Relaxed crystal structures

B2O3 (Fdd2), relaxed in r2SCAN:
{"group": "Fdd2", "cell": {"a": 7.048, "b": 13.458, "c": 5.086}, "sites": [["B", "16b", -0.102, 0.0823, 0.1524], ["O", "8a", 0, 0, 0.0992], ["O", "16b", -0.0299, 0.1598, 0.293]]}

CdBO2F (Cmc21), relaxed in r2SCAN:
{"group": "Cmc2_1", "cell": {"a": 3.49, "b": 17.634, "c": 4.324}, "sites": [["Cd", "4a", 0, 0.6808, 0], ["B", "4a", 0, 0.0369, 0.1345], ["O", "4a", 0, 0.1088, 0.0247], ["O", "4a", 0, 0.0268, 0.4509], ["F", "4a", 0, 0.2714, 0.0041]]}

ScBO3 (Cmc21), relaxed in r2SCAN:
{"group": "Cmc2_1", "cell": {"a": 3.226, "b": 16.992, "c": 4.188}, "sites": [["Sc", "4a", 0, 0.6958, 0], ["B", "4a", 0, 0.039, 0.139], ["O", "4a", 0, 0.1137, 0.0254], ["O", "4a", 0, 0.0287, 0.4627], ["O", "4a", 0, 0.2745, 0.0024]]}

BaGe(BO3)2 (R-3), relaxed in r2SCAN:
{"group": "R-3", "cell": {"a": 4.851, "c": 17.277}, "sites": [["Ba", "3a", 0, 0, 0], ["Ge", "3b", 0, 0, 0.5], ["B", "6c", 0, 0, 0.2253], ["O", "18f", 0.2351, -0.0789, 0.2307]]}
